Relaxed structures: Pm-3m CoGa(110) on P63/m Nb3S4(10-10)

6 cells of CoGa(110) on 2 of Nb3S4(10-10), with [1-12] along [0001]; the film is strained by −2.4% and −2.5% in the plane and +2.0% along its normal. The learned potential PET-MAD placed the film on the substrate, for up to three pairs of terminations. DFT then relaxed up to 6 Å on each side of the interface, with the rest of the substrate held and the rest of the film rigid, and the same atoms of each slab alone.

The interface (36 Co, 36 Ga, 24 Nb and 32 S atoms), relaxed in r2SCAN+rVV10:
128
Lattice="6.7696 0 0 0 9.5864 0 0 0 40.96" pbc="T T F"
S 2.54 1.791 6.604
S 5.924 1.791 6.604
S 0.848 4.769 6.88
S 4.232 4.769 6.88
S 0.848 8.278 7.098
S 4.233 8.278 7.098
Nb 2.542 6.546 7.519
Nb 5.927 6.546 7.519
Nb 0.848 1.137 8.227
Nb 4.233 1.137 8.227
Nb 2.536 3.453 8.39
Nb 5.921 3.453 8.39
Nb 0.847 7.574 9.52
Nb 4.232 7.574 9.52
S 2.539 5.769 9.78
S 5.924 5.769 9.78
S 2.537 9.514 9.772
S 5.922 9.514 9.772
S 0.844 2.796 10.058
S 4.229 2.796 10.058
Nb 0.846 0.68 11.605
Nb 4.231 0.68 11.605
S 0.846 7.823 12.063
S 4.231 7.823 12.063
S 2.539 1.763 13.017
S 5.923 1.763 13.017
Nb 2.539 8.906 13.476
Nb 5.923 8.906 13.476
S 2.539 6.722 14.926
S 5.923 6.722 14.926
S 0.846 0 15.308
S 4.231 0 15.308
S 0.846 3.691 15.403
S 4.231 3.691 15.403
Nb 2.539 1.927 15.634
Nb 5.923 1.927 15.634
Nb 0.851 6.039 16.566
Nb 4.228 6.035 16.555
Nb 2.534 8.341 16.804
Nb 5.93 8.335 16.823
Nb 0.859 2.856 17.749
Nb 4.237 2.854 17.74
S 2.547 1.092 17.986
S 5.936 1.095 17.984
S 2.552 4.775 18.057
S 5.927 4.79 18.082
S 0.864 7.649 18.461
S 4.212 7.644 18.456
Nb 0.921 5.452 19.869
Nb 4.161 5.463 19.895
S 4.313 2.975 20.345
S 0.903 3.008 20.405
S 5.941 6.497 21.201
S 2.506 6.437 21.495
Nb 2.669 4.047 21.728
Nb 5.948 4.119 21.745
Ga 4.549 0.551 23.713
Ga 0.047 2.049 23.722
Ga 6.747 6.906 23.734
Co 2.273 6.137 23.805
Ga 2.276 8.557 23.775
Ga 4.516 5.351 23.886
Co 4.558 2.956 23.967
Co 0.008 4.472 24.032
Co 2.299 1.299 24.098
Co 4.54 7.774 24.106
Co 0.021 9.289 24.116
Ga 2.232 3.661 24.192
Ga 1.156 0.523 26.027
Co 5.663 1.327 26.046
Ga 3.428 2.107 26.019
Ga 5.66 3.699 25.997
Ga 1.153 5.335 25.987
Co 5.663 6.099 26.045
Ga 3.391 6.914 25.967
Co 1.159 7.694 26.021
Ga 5.663 8.51 26.036
Co 1.136 2.915 26.144
Co 3.418 4.538 26.1
Co 3.406 9.305 26.071
Ga 4.537 0.519 28.061
Co 2.279 1.316 28.094
Ga 0.011 2.107 28.084
Co 4.535 2.921 28.081
Ga 2.281 3.717 28.086
Co 0.022 4.514 28.083
Ga 4.548 5.323 28.074
Co 2.284 6.113 28.069
Ga 0.027 6.909 28.053
Co 4.536 7.708 28.079
Ga 2.28 8.504 28.054
Co 0.026 9.301 28.08
Ga 1.153 0.519 30.127
Co 5.665 1.318 30.1
Ga 3.409 2.117 30.127
Co 1.152 2.915 30.1
Ga 5.665 3.714 30.127
Co 3.409 4.513 30.1
Ga 1.153 5.312 30.127
Co 5.665 6.111 30.1
Ga 3.409 6.91 30.127
Co 1.152 7.709 30.1
Ga 5.665 8.508 30.127
Co 3.409 9.306 30.1
Co 2.281 1.317 32.114
Co 4.538 2.915 32.114
Co 0.025 4.512 32.114
Co 2.281 6.11 32.114
Co 4.538 7.708 32.114
Co 0.025 9.306 32.114
Ga 4.538 0.518 32.151
Ga 0.025 2.116 32.151
Ga 2.281 3.714 32.151
Ga 4.538 5.312 32.151
Ga 0.025 6.91 32.151
Ga 2.281 8.507 32.151
Co 5.668 1.316 34.065
Co 1.155 2.914 34.065
Co 3.411 4.511 34.065
Co 5.668 6.109 34.065
Co 1.155 7.707 34.065
Co 3.411 9.305 34.065
Ga 1.155 0.518 34.405
Ga 3.411 2.116 34.405
Ga 5.668 3.714 34.405
Ga 1.155 5.312 34.405
Ga 3.411 6.91 34.405
Ga 5.668 8.507 34.405

The strained slab of Pm-3m CoGa(110) alone (36 Co and 36 Ga atoms), relaxed in r2SCAN+rVV10:
72
Lattice="6.7696 0 0 0 9.5864 0 0 0 24" pbc="T T F"
Ga 4.549 0.517 6.664
Ga 0.036 2.115 6.665
Ga 2.293 3.713 6.665
Ga 4.549 5.31 6.663
Ga 0.036 6.908 6.664
Ga 2.293 8.506 6.665
Co 2.293 1.316 7.01
Co 4.549 2.914 7.01
Co 0.036 4.511 7.01
Co 2.293 6.109 7.01
Co 4.549 7.707 7.01
Co 0.036 9.304 7.01
Ga 1.164 0.517 8.93
Ga 3.421 2.115 8.93
Ga 5.677 3.713 8.93
Ga 1.164 5.311 8.93
Ga 3.421 6.908 8.93
Ga 5.677 8.506 8.93
Co 5.677 1.316 8.967
Co 1.164 2.914 8.967
Co 3.42 4.511 8.968
Co 5.677 6.109 8.968
Co 1.164 7.707 8.967
Co 3.421 9.305 8.968
Ga 4.549 0.517 10.962
Co 2.292 1.316 10.991
Ga 0.035 2.115 10.962
Co 4.548 2.914 10.991
Ga 2.292 3.713 10.962
Co 0.035 4.512 10.991
Ga 4.549 5.311 10.963
Co 2.292 6.109 10.991
Ga 0.036 6.909 10.962
Co 4.549 7.707 10.991
Ga 2.292 8.506 10.962
Co 0.035 9.305 10.991
Ga 1.164 0.518 13.027
Co 5.676 1.316 13
Ga 3.42 2.115 13.027
Co 1.163 2.914 13
Ga 5.677 3.713 13.027
Co 3.42 4.512 13
Ga 1.164 5.311 13.027
Co 5.676 6.11 13
Ga 3.42 6.909 13.027
Co 1.163 7.707 13
Ga 5.677 8.506 13.027
Co 3.42 9.305 13
Co 2.292 1.315 15.014
Co 4.549 2.913 15.014
Co 0.036 4.511 15.014
Co 2.292 6.109 15.014
Co 4.549 7.707 15.014
Co 0.036 9.304 15.014
Ga 4.549 0.517 15.052
Ga 0.036 2.115 15.052
Ga 2.293 3.713 15.052
Ga 4.549 5.31 15.052
Ga 0.036 6.908 15.052
Ga 2.293 8.506 15.052
Co 5.679 1.315 16.965
Co 1.166 2.912 16.965
Co 3.422 4.51 16.965
Co 5.679 6.108 16.965
Co 1.166 7.706 16.965
Co 3.422 9.303 16.965
Ga 1.166 0.517 17.305
Ga 3.423 2.115 17.305
Ga 5.679 3.713 17.305
Ga 1.166 5.31 17.305
Ga 3.423 6.908 17.305
Ga 5.679 8.506 17.305

The interface (36 Co, 36 Ga, 24 Nb and 32 S atoms), relaxed in r2SCAN+rVV10:
128
Lattice="6.7696 0 0 0 9.5864 0 0 0 40.96" pbc="T T F"
Nb 0.849 5.405 6.765
Nb 4.234 5.405 6.765
S 0.851 3.073 6.983
S 4.236 3.073 6.983
S 2.539 6.633 8.04
S 5.924 6.633 8.04
Nb 2.545 4.138 8.459
Nb 5.93 4.138 8.459
S 2.54 1.959 9.922
S 5.925 1.959 9.922
S 0.846 4.811 10.322
S 4.231 4.811 10.322
S 0.847 8.518 10.433
S 4.232 8.518 10.433
Nb 2.54 6.75 10.663
Nb 5.925 6.75 10.663
Nb 0.849 1.276 11.573
Nb 4.234 1.276 11.573
Nb 2.539 3.545 11.831
Nb 5.924 3.545 11.831
Nb 0.846 7.66 12.764
Nb 4.231 7.66 12.764
S 2.539 5.895 12.995
S 5.923 5.895 12.995
S 2.539 0 13.09
S 5.923 0 13.09
S 0.846 2.865 13.472
S 4.231 2.865 13.472
Nb 0.846 0.68 14.922
Nb 4.231 0.68 14.922
S 0.846 7.823 15.38
S 4.231 7.823 15.38
S 2.539 1.763 16.335
S 5.923 1.763 16.335
Nb 2.539 8.906 16.793
Nb 5.923 8.906 16.793
S 5.922 6.694 18.245
S 2.524 6.705 18.307
S 0.861 0.032 18.599
S 4.199 0.046 18.584
S 4.231 3.729 18.818
S 0.854 3.752 18.812
Nb 5.931 1.976 18.882
Nb 2.529 1.947 18.971
Nb 4.241 6.035 19.921
Nb 0.797 6.098 19.984
Nb 5.859 8.409 20.022
Nb 2.575 8.394 20.111
Nb 1.006 2.922 21.126
S 5.882 1.226 21.171
Nb 4.037 2.92 21.153
S 2.553 1.019 21.424
S 6.011 4.694 21.569
S 2.507 4.998 21.593
S 4.297 7.649 21.707
S 0.743 7.954 21.684
Ga 0.058 1.647 23.696
Co 0.057 4.05 23.748
Ga 4.644 0.132 23.803
Co 2.366 0.919 23.775
Ga 2.36 3.285 23.793
Ga 4.573 4.878 23.832
Co 2.34 5.66 23.829
Ga 0.075 6.446 23.818
Co 4.589 7.317 23.868
Ga 2.374 8.085 23.869
Co 0.141 8.823 23.864
Co 4.585 2.501 23.985
Ga 1.234 0.092 25.834
Ga 1.208 4.87 25.826
Co 5.758 0.888 25.921
Ga 3.468 1.682 25.878
Co 1.215 2.484 25.887
Ga 5.742 3.291 25.864
Co 5.722 5.683 25.913
Ga 3.47 6.478 25.866
Co 1.228 7.26 25.93
Ga 5.747 8.084 25.861
Co 3.492 8.885 25.933
Co 3.458 4.092 25.954
Ga 4.614 0.093 27.931
Co 2.35 0.886 27.918
Ga 0.098 1.687 27.925
Co 4.608 2.487 27.927
Ga 2.342 3.282 27.928
Co 0.091 4.085 27.91
Ga 4.603 4.884 27.934
Co 2.343 5.682 27.93
Ga 0.092 6.478 27.929
Co 4.609 7.279 27.925
Ga 2.352 8.078 27.928
Co 0.098 8.876 27.922
Ga 1.223 0.088 29.978
Co 5.735 0.887 29.951
Ga 3.479 1.686 29.978
Co 1.222 2.485 29.951
Ga 5.736 3.284 29.978
Co 3.479 4.083 29.951
Ga 1.223 4.881 29.978
Co 5.735 5.68 29.951
Ga 3.479 6.479 29.978
Co 1.222 7.278 29.951
Ga 5.736 8.077 29.978
Co 3.479 8.876 29.951
Ga 4.608 0.088 32.002
Co 2.351 0.886 31.965
Ga 0.095 1.686 32.002
Co 4.608 2.484 31.965
Ga 2.351 3.283 32.002
Co 0.095 4.082 31.965
Ga 4.608 4.881 32.002
Co 2.351 5.679 31.965
Ga 0.095 6.479 32.002
Co 4.608 7.277 31.965
Ga 2.351 8.076 32.002
Co 0.095 8.875 31.965
Co 5.738 0.885 33.915
Co 1.225 2.483 33.915
Co 3.481 4.081 33.915
Co 5.738 5.679 33.915
Co 1.225 7.276 33.915
Co 3.481 8.874 33.915
Ga 1.225 0.088 34.255
Ga 3.481 1.686 34.255
Ga 5.738 3.283 34.255
Ga 1.225 4.881 34.255
Ga 3.481 6.479 34.255
Ga 5.738 8.077 34.255
